Relaxed structures from a DFT study of a vacancy of O next to a vacancy of O in ZrSiO4 (I41/amd)

They can include metastable forms and reference structures, such as a clean host or a free molecule. Learned potentials proposed many of the starting structures, and made any amorphous part.

A periodic cell (O118Si30Zr30, charge +4), relaxed in HSE06:
178
Lattice="-9.9233 3.3078 -8.9489 3.3078 9.9233 8.9489 9.9233 -3.3078 -8.9489" pbc="T T T"
O 0.013 1.218 -15.977
O 1.168 3.362 -14.453
O 1.218 0.001 -13.844
Si -0.07 3.181 -13.464
Zr 3.315 0.012 -13.438
O 3.285 2.099 -13.028
O -0.461 4.49 -12.43
O 0.013 2.097 -12.288
Si 3.305 3.31 -11.948
O 2.084 0 -11.517
O 4.511 0.011 -11.522
O 2.113 6.611 -11.518
O 2.064 3.347 -10.891
O 4.511 3.301 -10.872
O -2.132 3.459 -10.783
Si 3.301 0.006 -10.445
Zr -6.814 3.313 -10.448
Si 3.337 6.62 -10.433
Zr 0.085 3.199 -10.316
O 0.051 5.37 -10.082
O 6.599 -1.187 -10.027
O -0.007 1.177 -9.983
O 6.604 1.252 -10.042
O 3.283 1.223 -9.373
O -3.324 1.309 -9.409
O -3.497 5.326 -9.367
O 3.319 5.399 -9.373
O 3.297 7.837 -9.365
Si 6.602 0.041 -8.984
Zr 3.347 3.309 -8.955
Si -0.006 6.571 -8.974
Zr 3.255 9.922 -8.903
Zr -3.227 3.304 -8.811
O -5.384 3.304 -8.679
O 5.405 3.354 -8.568
O -7.839 3.32 -8.535
O -1.165 3.272 -8.484
O 1.244 3.255 -8.508
O 1.207 -0.038 -7.851
O 5.395 0.034 -7.894
O 7.812 0.038 -7.898
O -1.235 6.524 -7.915
O 1.201 6.596 -7.893
O 5.405 6.641 -7.889
Zr 3.282 -0.004 -7.464
Si -6.565 3.33 -7.518
Si 6.621 3.377 -7.514
Zr 3.309 6.609 -7.464
Si 0.049 3.265 -7.405
Zr -3.317 6.633 -7.432
O 3.285 4.512 -7.05
O -3.296 2.096 -7.015
O 3.324 2.077 -7.043
O -3.283 4.514 -7.015
O 3.288 8.708 -7.039
O 6.605 2.161 -6.436
O -6.558 4.538 -6.435
O 0.032 4.493 -6.367
O 6.592 4.573 -6.413
O -0.014 8.698 -6.382
O 0.028 2.055 -6.347
O 6.592 -2.071 -6.227
Zr 6.604 0.098 -6.1
Si 3.272 3.296 -5.982
Zr -6.608 6.62 -5.967
Zr 0.009 6.561 -6
Zr 6.618 6.682 -5.993
Si 3.307 9.918 -5.962
Si -3.298 3.305 -5.926
O -4.515 6.629 -5.557
O -2.083 6.626 -5.566
O 2.091 6.606 -5.562
O 4.531 6.608 -5.555
O 8.621 -0.189 -5.544
O 2.142 0.005 -5.514
O 4.613 -0.016 -5.501
O -4.521 3.316 -4.879
O -2.082 3.3 -4.871
O 2.087 3.273 -4.877
O 4.502 3.304 -4.923
O -2.075 9.915 -4.891
O 2.091 9.923 -4.882
O 8.679 3.368 -4.839
Zr 6.519 3.415 -4.601
Si 3.373 0.009 -4.459
Si -3.295 6.626 -4.485
Si 3.308 6.603 -4.488
Zr 0.006 9.73 -4.461
Zr -0.007 3.279 -4.442
O 6.759 1.191 -4.134
O 0.007 5.365 -4.061
O -6.615 7.838 -4.062
O 0.014 7.77 -4.063
O 6.608 7.834 -4.075
O -0.032 1.194 -4.031
O 6.663 5.388 -4.028
O -3.321 1.229 -3.383
O -3.299 5.415 -3.415
O 3.31 5.388 -3.412
O 9.902 5.427 -3.383
O -3.289 7.843 -3.412
O 3.297 7.817 -3.409
O 3.388 1.204 -3.35
Si 7.852 1.245 -2.984
Zr -3.316 3.329 -2.982
Zr 3.27 3.321 -2.978
Zr 10.05 3.445 -2.982
Si 0.01 6.554 -2.973
Si 6.617 6.635 -2.981
Zr -3.303 9.926 -2.987
Zr 3.328 9.874 -2.982
O 5.408 3.334 -2.621
O -5.388 9.941 -2.572
O -1.179 10.007 -2.615
O 1.208 9.997 -2.604
O 7.798 2.856 -2.487
O -1.224 3.311 -2.546
O 1.207 3.285 -2.548
O 1.145 -0.006 -1.896
O -1.206 6.61 -1.913
O 1.221 6.598 -1.905
O 5.4 6.614 -1.913
O 7.826 6.634 -1.896
Si -0.012 3.308 -1.476
Zr -3.301 6.642 -1.528
Zr 3.31 6.597 -1.491
Si 0.011 9.99 -1.5
Si 6.492 3.25 -1.447
Zr 9.892 6.668 -1.443
O 3.304 2.088 -1.067
O 3.304 4.51 -1.08
O 9.878 4.506 -1.086
O -3.285 8.74 -1.098
O 3.29 8.686 -1.075
O -3.306 11.166 -1.086
O 6.679 4.488 -0.46
O -0.013 2.093 -0.4
O 0.007 4.526 -0.402
O 6.607 8.717 -0.414
O 0.012 8.764 -0.435
Si 3.299 3.307 0.009
Zr 0.006 6.632 -0.005
Zr 6.606 6.636 -0.001
Si -3.3 9.948 -0.012
Si 3.296 9.87 0.029
O 2.085 6.605 0.428
O 4.522 6.607 0.416
O -2.082 6.671 0.389
O 8.697 6.677 0.465
O 11.109 6.687 0.479
O 2.087 3.309 1.093
O 4.523 3.34 1.072
O -2.083 9.947 1.061
O 2.08 9.909 1.094
Zr 0.006 3.307 1.468
Si 3.307 6.608 1.491
Zr -0.003 9.903 1.507
Si 9.898 6.672 1.563
O -0.077 5.384 1.948
O 6.621 5.406 1.894
O -0.007 7.823 1.918
O 6.624 7.84 1.914
O -3.253 12.045 2.518
O 3.31 5.398 2.572
O 3.31 7.817 2.577
Si -0.041 6.613 3.003
Si 6.633 6.619 2.978
Zr 3.313 9.9 3.014
O -1.219 9.933 3.399
O 1.21 9.918 3.417
O 1.186 6.583 4.085
O 5.422 6.632 4.06
Zr 3.345 6.605 4.453
Si -0.011 9.958 4.479
O 3.274 8.689 4.909
O 6.696 8.739 5.596
Si 3.228 9.904 5.977
O 2.039 9.901 7.073

A periodic cell (O118Si30Zr30, charge +1, net moment 1 μB), relaxed in HSE06:
178
Lattice="-9.9233 3.3078 -8.9489 3.3078 9.9233 8.9489 9.9233 -3.3078 -8.9489" pbc="T T T"
Zr 0.002 0 -17.891
O -0.005 1.223 -15.979
Si -0.002 0.003 -14.912
O 1.194 3.309 -14.508
O 1.213 0.002 -13.839
Zr 3.312 0.018 -13.426
Si -0.007 3.309 -13.42
O 3.306 2.101 -13.005
O 0.005 2.092 -12.352
O 0.005 4.528 -12.353
Si -3.308 3.309 -12.03
Zr 0.013 0.001 -11.932
Si 3.308 3.314 -11.926
O 2.095 0.004 -11.513
O 4.524 0.006 -11.514
O 2.093 6.617 -11.51
O -4.518 3.307 -10.915
O -2.099 3.31 -10.915
O 2.093 3.31 -10.855
O 4.523 3.312 -10.849
Zr -6.615 3.308 -10.45
Zr -0.002 3.308 -10.45
Si 3.31 0.003 -10.439
Si 3.307 6.616 -10.435
O 6.615 -1.215 -10.025
O -0.007 1.213 -10.027
O 6.615 1.215 -10.025
O -0.006 5.403 -10.029
O -3.308 1.224 -9.373
O 3.307 1.214 -9.362
O -3.309 5.392 -9.373
O 3.312 5.4 -9.361
O 3.303 7.831 -9.361
Si 6.615 0 -8.959
Zr -3.308 3.308 -8.97
Si -0.004 6.614 -8.951
Zr 3.304 3.307 -8.942
O -7.829 3.316 -8.534
O -5.396 3.314 -8.549
O -1.221 3.302 -8.549
O 1.212 3.3 -8.534
O 5.401 3.279 -8.499
O 1.212 -0.004 -7.88
O 5.404 0 -7.875
O 7.826 0 -7.875
O -1.218 6.607 -7.875
O 1.211 6.607 -7.876
O 5.403 6.624 -7.876
Zr 3.296 0 -7.464
Si -6.609 3.323 -7.468
Si -0.008 3.293 -7.468
Zr -3.311 6.612 -7.457
Zr 3.307 6.616 -7.457
Si 6.614 3.294 -7.424
O -3.31 2.093 -7.047
O 3.312 2.084 -7.031
O -3.307 4.523 -7.047
O 3.308 4.519 -7.036
O 3.306 8.712 -7.036
O -0.006 2.082 -6.39
O -6.611 4.534 -6.39
O -0.008 4.507 -6.392
O 6.614 4.535 -6.375
O 0.001 8.696 -6.375
O 6.615 -2.104 -6.285
O 6.615 2.104 -6.285
Zr 6.615 0 -6.01
Si -3.308 3.308 -5.973
Si 3.308 3.304 -5.963
Zr -6.616 6.622 -5.964
Zr -0.003 6.578 -5.981
Zr 6.617 6.653 -5.981
O 2.113 -0.002 -5.559
O 4.568 -0.001 -5.504
O 8.662 0.001 -5.504
O -4.522 6.62 -5.548
O -2.091 6.615 -5.547
O 2.089 6.611 -5.548
O 4.526 6.62 -5.548
O -4.522 3.311 -4.897
O -2.094 3.304 -4.897
O 2.093 3.305 -4.89
O 4.53 3.303 -4.89
O 8.699 3.307 -4.892
O -2.085 9.924 -4.892
O 2.085 9.928 -4.89
Si 3.314 -0.002 -4.471
Zr -0.005 3.29 -4.477
Zr 6.615 3.423 -4.468
Si -3.307 6.616 -4.472
Si 3.307 6.615 -4.476
Zr 0 9.808 -4.468
O 0 1.206 -4.056
O -0.006 5.381 -4.06
O -6.618 7.834 -4.055
O 6.62 7.85 -4.06
O 6.619 5.431 -4.05
O -0.005 7.8 -4.05
O -3.307 1.213 -3.398
O 3.302 1.216 -3.403
O -3.31 5.402 -3.398
O 3.317 5.399 -3.403
O 9.914 5.4 -3.397
O -3.299 7.831 -3.397
O 3.297 7.832 -3.403
Zr -3.308 3.308 -2.991
Zr 3.294 3.307 -2.983
Zr 9.935 3.31 -2.983
Si -0.006 6.578 -2.971
Si 6.62 6.653 -2.971
Zr -3.321 9.921 -2.983
O -1.217 3.302 -2.565
O 1.212 3.304 -2.564
O 5.414 3.269 -2.595
O 7.818 3.269 -2.595
O -5.402 9.922 -2.562
O -1.203 9.962 -2.595
O 1.2 9.962 -2.595
O 1.214 -0.003 -1.906
O -1.219 6.602 -1.899
O 1.214 6.599 -1.909
O 5.401 6.632 -1.909
O 7.834 6.629 -1.899
Si -0.004 3.305 -1.49
Si 6.616 3.291 -1.498
Zr -3.312 6.61 -1.481
Zr 3.307 6.615 -1.493
Zr 9.927 6.621 -1.481
Si -0.001 9.94 -1.498
O 3.313 2.094 -1.078
O 3.319 4.521 -1.081
O 9.912 4.528 -1.067
O -3.298 8.703 -1.067
O 3.295 8.71 -1.08
O -3.303 11.136 -1.08
O -0.001 2.093 -0.413
O -0.002 4.521 -0.415
O 6.619 4.518 -0.438
O -0.005 8.713 -0.438
O 6.616 8.71 -0.415
Si 3.312 3.309 -0.003
Zr -0.002 6.615 0.006
Zr 6.616 6.616 0.006
Si -3.305 9.925 -0.002
Si 3.302 9.922 -0.003
O -2.096 6.587 0.45
O 2.091 6.614 0.417
O 4.523 6.617 0.417
O 11.136 6.645 0.45
O 8.71 6.644 0.45
O 2.094 3.312 1.069
O 4.525 3.311 1.073
O -2.091 9.932 1.074
O 2.089 9.92 1.073
Zr 0.01 3.308 1.485
Si 3.307 6.616 1.49
Si 9.923 6.629 1.525
Zr 0.002 9.927 1.492
O -0.006 5.395 1.917
O 6.618 5.402 1.905
O -0.004 7.829 1.905
O 6.62 7.836 1.917
O 3.305 5.402 2.566
O 3.309 7.829 2.566
O -3.301 12.031 2.557
Si -0.004 6.617 2.984
Si 6.618 6.614 2.984
Zr 3.307 9.916 2.985
O -1.218 9.924 3.402
O 1.213 9.919 3.401
O 1.21 6.621 4.059
O 5.405 6.61 4.059
Zr 3.307 6.616 4.474
Si -0.002 9.923 4.476
O 3.309 8.705 4.894
O 6.61 8.704 5.545
Si 3.306 9.917 5.971
O 2.091 9.919 7.049

A periodic cell (O118Si30Zr30), relaxed in HSE06:
178
Lattice="-9.9233 3.3078 -8.9489 3.3078 9.9233 8.9489 9.9233 -3.3078 -8.9489" pbc="T T T"
O 0.006 1.22 -15.985
Si 0.004 0.004 -14.914
O 1.211 3.309 -14.503
O 1.221 -0.002 -13.842
Zr 3.314 0.003 -13.427
Si 0.008 3.31 -13.417
O 3.306 2.094 -13.005
O 0.017 2.092 -12.351
O 0.017 4.529 -12.35
Si -3.309 3.308 -12.102
Zr 0.007 0.003 -11.932
Si 3.303 3.308 -11.928
O 2.095 -0.004 -11.515
O 4.523 -0.001 -11.515
O 2.093 6.619 -11.511
O -4.515 3.307 -10.924
O -2.102 3.309 -10.924
O 2.089 3.308 -10.855
O 4.52 3.308 -10.852
Zr -6.589 3.306 -10.455
Zr -0.028 3.31 -10.455
Si 3.308 -0.003 -10.44
Si 3.307 6.616 -10.437
O 6.616 -1.212 -10.019
O -0.002 1.214 -10.026
O 6.614 1.212 -10.019
O -0.003 5.408 -10.025
O -3.308 1.218 -9.371
O 3.305 1.212 -9.366
O -3.309 5.398 -9.371
O 3.309 5.4 -9.363
O 3.305 7.831 -9.363
Si 0 0 -8.951
Zr -3.309 3.308 -9.012
Si 6.615 0 -8.938
Zr -9.913 3.311 -8.947
Zr 3.295 3.304 -8.947
Si -0.002 6.619 -8.948
O -5.391 3.307 -8.55
O -1.226 3.308 -8.55
O -7.823 3.308 -8.533
O 1.206 3.308 -8.533
O 5.397 3.281 -8.508
O 1.215 -0.002 -7.878
O 5.393 -0.001 -7.875
O 7.837 0.001 -7.875
O -1.217 6.618 -7.874
O 1.213 6.616 -7.874
O 5.401 6.615 -7.874
Zr 3.313 -0.002 -7.458
Si -6.603 3.309 -7.467
Si -0.014 3.306 -7.467
Zr -3.31 6.606 -7.46
Zr 3.307 6.616 -7.456
Si 6.611 3.29 -7.432
O -3.308 2.09 -7.049
O 3.3 2.087 -7.036
O -3.309 4.525 -7.049
O 3.305 4.521 -7.037
O 3.309 8.71 -7.037
O -0.013 2.092 -6.391
O -6.604 4.524 -6.391
O -0.013 4.521 -6.39
O 6.612 4.523 -6.377
O 0.002 8.708 -6.377
O 6.617 -2.103 -6.302
O 6.613 2.103 -6.302
Zr -0.001 -0.001 -5.968
Si -3.309 3.308 -5.98
Si 3.302 3.304 -5.965
Zr -6.617 6.616 -5.968
Zr -0.004 6.609 -5.968
Zr 6.618 6.622 -5.968
Zr 6.615 0 -5.918
O 2.095 -0.001 -5.554
O 4.535 -0.002 -5.512
O 8.695 0.002 -5.512
O -4.524 6.617 -5.547
O -2.094 6.616 -5.546
O 2.09 6.615 -5.547
O 4.524 6.616 -5.547
O -4.521 3.308 -4.898
O -2.096 3.308 -4.898
O 2.086 3.31 -4.894
O 4.518 3.296 -4.891
O 8.707 3.302 -4.892
O -2.093 9.929 -4.892
O 2.096 9.935 -4.891
Si 3.298 -0.002 -4.468
Zr -0.008 3.305 -4.478
Zr 6.613 3.327 -4.477
Si -3.31 6.616 -4.472
Si 3.307 6.616 -4.475
Zr 0.001 9.904 -4.477
O 0 1.214 -4.056
O -0.006 5.401 -4.058
O -6.618 7.83 -4.055
O 6.62 7.831 -4.058
O 6.619 5.401 -4.05
O -0.005 7.83 -4.05
O -3.306 1.215 -3.397
O 3.289 1.216 -3.402
O -3.311 5.401 -3.397
O 3.311 5.4 -3.402
O 9.921 5.401 -3.397
O -3.307 7.83 -3.397
O 3.303 7.832 -3.402
Si 0.003 0 -2.979
Zr -3.309 3.308 -2.984
Zr 3.299 3.305 -2.983
Zr 9.927 3.31 -2.982
Si -0.006 6.611 -2.978
Si 6.62 6.62 -2.978
Zr -3.313 9.921 -2.982
O -1.217 3.309 -2.566
O 1.211 3.312 -2.566
O 5.404 3.274 -2.584
O 7.826 3.274 -2.583
O -5.402 9.92 -2.562
O -1.212 9.957 -2.583
O 1.21 9.957 -2.584
O 1.217 0 -1.906
O -1.22 6.613 -1.902
O 1.213 6.612 -1.91
O 5.401 6.619 -1.909
O 7.834 6.618 -1.902
Si -0.002 3.311 -1.491
Si 6.614 3.293 -1.503
Zr -3.314 6.606 -1.481
Zr 3.307 6.616 -1.493
Zr 9.928 6.625 -1.481
Si 0 9.939 -1.503
O 3.308 2.094 -1.077
O 3.313 4.522 -1.078
O 9.917 4.532 -1.067
O -3.303 8.7 -1.067
O 3.301 8.709 -1.078
O -3.306 11.131 -1.076
O 0.002 2.096 -0.417
O 0 4.526 -0.418
O 6.617 4.517 -0.436
O -0.003 8.714 -0.436
O 6.614 8.705 -0.418
Si 3.306 3.308 -0.002
Zr -0.003 6.619 0.003
Zr 6.617 6.612 0.003
Si -3.307 9.92 0.001
O -2.098 6.589 0.442
O 2.092 6.616 0.417
O 4.522 6.615 0.417
O 8.712 6.642 0.442
O 11.14 6.643 0.441
O 2.091 3.31 1.071
O 4.522 3.31 1.071
O -2.092 9.921 1.075
O 2.092 9.921 1.071
Zr -0.007 3.31 1.49
Si 3.307 6.616 1.491
Si 9.927 6.633 1.517
Zr 0.001 9.933 1.489
O 0.002 5.4 1.913
O 6.617 5.399 1.906
O -0.003 7.832 1.906
O 6.612 7.831 1.913
O 3.306 5.401 2.565
O 3.308 7.83 2.565
O -3.296 12.018 2.558
Si 0 6.618 2.983
Si 6.614 6.613 2.983
O -1.215 9.923 3.403
O 1.215 9.922 3.401
O 1.215 6.623 4.057
O 5.399 6.608 4.057
Zr 3.307 6.616 4.476
Si 0.001 9.923 4.477
O 3.309 8.708 4.894
O 6.597 8.702 5.547
O 2.094 9.923 7.046

A periodic cell (O118Si30Zr30, charge +4), relaxed in DD-r2SCAN (25.7% exact exchange):
178
Lattice="-9.8774 3.2925 -8.9279 3.2925 9.8774 8.9279 9.8774 -3.2925 -8.9279" pbc="T T T"
O 0.017 1.215 -15.935
O 1.169 3.351 -14.413
O 1.216 0.003 -13.817
Zr 3.303 0.014 -13.406
Si -0.064 3.169 -13.431
O 3.272 2.09 -12.992
O -0.46 4.469 -12.402
O 0.019 2.088 -12.263
Si 3.294 3.296 -11.92
O 2.076 0.001 -11.485
O 4.495 0.012 -11.489
O 2.104 6.58 -11.486
O 2.057 3.336 -10.871
O 4.495 3.286 -10.851
O -2.121 3.442 -10.761
Si 3.288 0.007 -10.421
Zr -6.775 3.299 -10.424
Si 3.323 6.59 -10.409
Zr 0.087 3.185 -10.292
O 0.05 5.344 -10.054
O 6.571 -1.182 -9.999
O -0.005 1.172 -9.955
O 6.577 1.248 -10.012
O 3.27 1.22 -9.357
O -3.307 1.301 -9.39
O -3.48 5.305 -9.353
O 3.306 5.374 -9.357
O 3.284 7.803 -9.35
Si 6.574 0.041 -8.962
Si -0.005 6.541 -8.953
Zr 3.335 3.295 -8.934
Zr 3.245 9.877 -8.884
Zr -3.21 3.289 -8.793
O -5.355 3.29 -8.651
O 1.242 3.241 -8.484
O -7.8 3.305 -8.512
O -1.158 3.259 -8.461
O 5.382 3.34 -8.542
O 5.371 0.034 -7.881
O 7.78 0.037 -7.883
O -1.228 6.493 -7.902
O 1.199 6.568 -7.882
O 5.381 6.612 -7.877
O 1.204 -0.038 -7.838
Si -6.533 3.316 -7.501
Si 6.594 3.363 -7.496
Zr 3.269 -0.004 -7.447
Si 0.052 3.251 -7.389
Zr -3.299 6.603 -7.415
Zr 3.296 6.58 -7.447
O -3.28 2.086 -6.995
O 3.31 2.067 -7.022
O -3.267 4.496 -6.995
O 3.271 4.494 -7.029
O 3.276 8.667 -7.018
O 6.578 2.152 -6.425
O -6.526 4.52 -6.425
O 0.036 4.474 -6.358
O 6.564 4.554 -6.403
O -0.011 8.659 -6.371
O 0.029 2.045 -6.339
O 6.564 -2.059 -6.221
Zr 6.576 0.097 -6.085
Si 3.257 3.282 -5.968
Zr 0.011 6.533 -5.985
Zr -6.576 6.591 -5.953
Zr 6.59 6.652 -5.978
Si -3.281 3.291 -5.914
Si 3.295 9.873 -5.948
O 8.585 -0.189 -5.523
O 2.131 0.006 -5.496
O 4.591 -0.016 -5.486
O -4.493 6.599 -5.539
O -2.07 6.597 -5.548
O 2.083 6.578 -5.545
O 4.513 6.577 -5.537
O -4.499 3.302 -4.873
O -2.069 3.286 -4.866
O 2.077 3.258 -4.871
O 4.482 3.289 -4.916
O -2.062 9.871 -4.885
O 2.082 9.881 -4.877
O 8.639 3.35 -4.833
Zr 6.491 3.4 -4.591
Si -3.278 6.596 -4.475
Si 3.295 6.574 -4.478
Zr 0.008 9.691 -4.451
Si 3.358 0.009 -4.449
Zr -0.006 3.265 -4.433
O 6.729 1.186 -4.122
O 6.579 7.801 -4.061
O -0.03 1.19 -4.017
O 0.009 5.341 -4.048
O 6.637 5.365 -4.014
O 0.017 7.738 -4.049
O -6.578 7.804 -4.048
O -3.303 1.225 -3.381
O -3.282 5.389 -3.412
O 3.297 5.363 -3.41
O 9.857 5.402 -3.381
O -3.272 7.809 -3.41
O 3.284 7.783 -3.407
O 3.376 1.2 -3.348
Si 7.816 1.238 -2.977
Zr -3.298 3.314 -2.975
Zr 3.257 3.307 -2.972
Zr 10.003 3.426 -2.975
Si 0.012 6.526 -2.967
Si 6.589 6.607 -2.975
Zr 3.315 9.83 -2.974
Zr -3.286 9.881 -2.98
O 5.386 3.323 -2.613
O -5.36 9.896 -2.561
O -1.173 9.96 -2.603
O 1.206 9.953 -2.593
O 7.764 2.84 -2.48
O -1.217 3.297 -2.536
O 1.205 3.271 -2.538
O 1.145 -0.005 -1.897
O -1.199 6.581 -1.915
O 1.219 6.567 -1.907
O 5.376 6.584 -1.915
O 7.793 6.607 -1.897
Si -0.01 3.293 -1.473
Zr -3.283 6.611 -1.524
Zr 3.296 6.567 -1.489
Si 0.013 9.943 -1.496
Si 6.467 3.239 -1.446
Zr 9.849 6.637 -1.441
O 3.294 2.078 -1.06
O 3.291 4.49 -1.073
O 9.831 4.485 -1.08
O 3.276 8.645 -1.068
O -3.268 8.699 -1.091
O -3.286 11.116 -1.078
O 6.654 4.472 -0.466
O -0.011 2.082 -0.405
O 0.009 4.506 -0.406
O 0.015 8.721 -0.44
O 6.58 8.677 -0.418
Si 3.286 3.293 0.008
Zr 0.008 6.602 -0.006
Zr 6.578 6.606 -0.002
Si 3.283 9.824 0.029
Si -3.283 9.902 -0.012
O -2.069 6.641 0.393
O 2.076 6.574 0.432
O 4.505 6.577 0.42
O 8.659 6.646 0.468
O 11.061 6.655 0.482
O 2.079 3.294 1.084
O 4.506 3.328 1.064
O -2.07 9.9 1.053
O 2.071 9.863 1.086
Zr 0.008 3.292 1.465
Si 3.293 6.578 1.487
Zr -0.001 9.859 1.504
Si 9.855 6.641 1.557
O -0.077 5.358 1.949
O 6.593 5.381 1.895
O -0.004 7.788 1.92
O 6.596 7.806 1.914
O -3.236 11.99 2.507
O 3.297 5.372 2.56
O 3.295 7.782 2.566
Si -0.039 6.582 2.996
Si 6.604 6.59 2.971
Zr 3.3 9.855 3.007
O -1.212 9.888 3.396
O 1.208 9.872 3.414
O 5.398 6.603 4.045
O 1.182 6.549 4.072
Zr 3.33 6.575 4.442
Si -0.009 9.912 4.468
O 3.261 8.648 4.903
O 6.666 8.698 5.576
Si 3.217 9.859 5.963
O 2.032 9.855 7.051

A periodic cell (O118Si30Zr30, charge +1, net moment 1 μB), relaxed in DD-r2SCAN (25.7% exact exchange):
178
Lattice="-9.8774 3.2925 -8.9279 3.2925 9.8774 8.9279 9.8774 -3.2925 -8.9279" pbc="T T T"
Zr 0.002 0 -17.849
O -0.004 1.218 -15.937
Si -0.002 0.003 -14.876
O 1.193 3.294 -14.468
O 1.209 0.001 -13.811
Zr 3.297 0.017 -13.394
Si -0.005 3.294 -13.389
O 3.291 2.09 -12.969
O 0.006 2.081 -12.328
O 0.006 4.507 -12.33
Si -3.293 3.293 -12.001
Zr 0.013 0.001 -11.903
Si 3.294 3.298 -11.898
O 2.084 0.003 -11.48
O 4.504 0.005 -11.482
O 2.082 6.586 -11.478
O -4.498 3.291 -10.895
O -2.088 3.294 -10.895
O 2.082 3.295 -10.834
O 4.504 3.297 -10.828
Si 3.295 0.002 -10.415
Zr -6.585 3.292 -10.426
Zr -0.001 3.292 -10.426
Si 3.292 6.585 -10.41
O 6.584 -1.211 -9.996
O -0.007 1.209 -9.998
O 6.585 1.211 -9.996
O -0.006 5.377 -10
O -3.292 1.219 -9.356
O -3.293 5.366 -9.356
O 3.293 1.21 -9.345
O 3.296 5.374 -9.344
O 3.288 7.796 -9.344
Si 6.584 0 -8.937
Zr -3.293 3.292 -8.948
Zr 3.289 3.292 -8.921
Si -0.004 6.583 -8.929
O -7.794 3.3 -8.508
O -5.37 3.298 -8.524
O -1.216 3.287 -8.524
O 1.208 3.285 -8.508
O 5.375 3.264 -8.474
O 1.208 -0.004 -7.867
O 5.378 0 -7.861
O 7.791 0 -7.861
O -1.213 6.577 -7.861
O 1.207 6.578 -7.862
O 5.377 6.592 -7.862
Si -6.578 3.306 -7.45
Si -0.008 3.278 -7.45
Zr 3.281 0 -7.446
Si 6.584 3.279 -7.407
Zr -3.295 6.581 -7.438
Zr 3.292 6.585 -7.439
O -3.295 2.082 -7.025
O 3.296 2.074 -7.009
O -3.291 4.503 -7.025
O 3.293 4.5 -7.014
O 3.291 8.67 -7.014
O -0.006 2.071 -6.38
O -6.579 4.513 -6.38
O -0.008 4.488 -6.382
O 6.583 4.514 -6.363
O 0.001 8.656 -6.363
O 6.585 -2.093 -6.277
O 6.584 2.092 -6.277
Zr 6.584 0 -5.996
Si -3.293 3.292 -5.959
Zr -6.585 6.591 -5.95
Zr -0.002 6.55 -5.965
Zr 6.586 6.62 -5.965
Si 3.293 3.289 -5.949
O 2.099 -0.002 -5.54
O 4.543 -0.001 -5.49
O 8.626 0.001 -5.49
O -4.502 6.589 -5.529
O -2.08 6.585 -5.528
O 2.078 6.581 -5.529
O 4.506 6.589 -5.529
O -4.503 3.296 -4.89
O -2.083 3.289 -4.89
O 2.083 3.291 -4.883
O 4.51 3.287 -4.883
O 8.658 3.291 -4.885
O -2.074 9.879 -4.885
O 2.074 9.883 -4.883
Si 3.296 -0.002 -4.461
Zr -0.005 3.276 -4.467
Zr 6.584 3.4 -4.456
Si -3.291 6.586 -4.461
Si 3.292 6.585 -4.465
Zr 0 9.77 -4.456
O 0 1.202 -4.041
O -0.006 5.357 -4.045
O 6.588 5.402 -4.034
O -6.587 7.799 -4.04
O -0.004 7.768 -4.034
O 6.59 7.813 -4.045
O -3.292 1.209 -3.395
O 3.286 1.211 -3.401
O -3.294 5.376 -3.395
O 3.302 5.373 -3.4
O 9.868 5.373 -3.394
O -3.284 7.796 -3.394
O 3.282 7.797 -3.4
Zr -3.293 3.292 -2.984
Zr 3.279 3.292 -2.975
Zr 9.889 3.295 -2.975
Si -0.005 6.55 -2.965
Si 6.589 6.62 -2.965
Zr -3.305 9.875 -2.975
O -1.213 3.287 -2.554
O 1.207 3.289 -2.552
O 5.388 3.254 -2.582
O 7.783 3.254 -2.582
O -1.199 9.916 -2.582
O 1.196 9.916 -2.582
O -5.376 9.876 -2.55
O 1.209 -0.003 -1.907
O -1.214 6.573 -1.9
O 1.209 6.569 -1.91
O 5.375 6.601 -1.91
O 7.798 6.597 -1.9
Si -0.004 3.29 -1.487
Si 6.585 3.277 -1.493
Zr -3.297 6.579 -1.477
Zr 3.292 6.585 -1.489
Zr 9.881 6.59 -1.477
Si -0.001 9.893 -1.494
O 3.298 2.083 -1.071
O 3.304 4.501 -1.073
O 9.866 4.508 -1.06
O -3.282 8.662 -1.06
O 3.28 8.669 -1.073
O -3.288 11.085 -1.072
O -0.001 2.082 -0.417
O -0.002 4.501 -0.419
O 6.589 4.499 -0.442
O -0.005 8.671 -0.442
O 6.586 8.669 -0.419
Si 3.297 3.293 -0.003
Zr -0.001 6.584 0.006
Zr 6.585 6.585 0.006
Si -3.29 9.879 -0.001
Si 3.287 9.877 -0.003
O 2.08 6.583 0.421
O 4.504 6.587 0.421
O -2.085 6.557 0.454
O 8.669 6.613 0.454
O 11.086 6.613 0.454
O 2.084 3.296 1.061
O 4.506 3.296 1.065
O -2.081 9.885 1.067
O 2.078 9.874 1.065
Zr 0.011 3.293 1.482
Si 3.292 6.585 1.487
Si 9.878 6.598 1.521
Zr 0.002 9.881 1.49
O -0.005 5.369 1.918
O 6.588 5.376 1.907
O -0.004 7.794 1.907
O 6.589 7.8 1.918
O -3.286 11.974 2.546
O 3.29 5.375 2.555
O 3.294 7.794 2.555
Si -0.004 6.586 2.977
Si 6.588 6.584 2.977
Zr 3.291 9.871 2.978
O -1.214 9.878 3.399
O 1.208 9.873 3.399
O 1.205 6.59 4.045
O 5.379 6.579 4.045
Zr 3.292 6.585 4.463
Si -0.002 9.876 4.466
O 3.293 8.663 4.888
O 6.578 8.662 5.526
Si 3.29 9.872 5.957
O 2.08 9.873 7.027
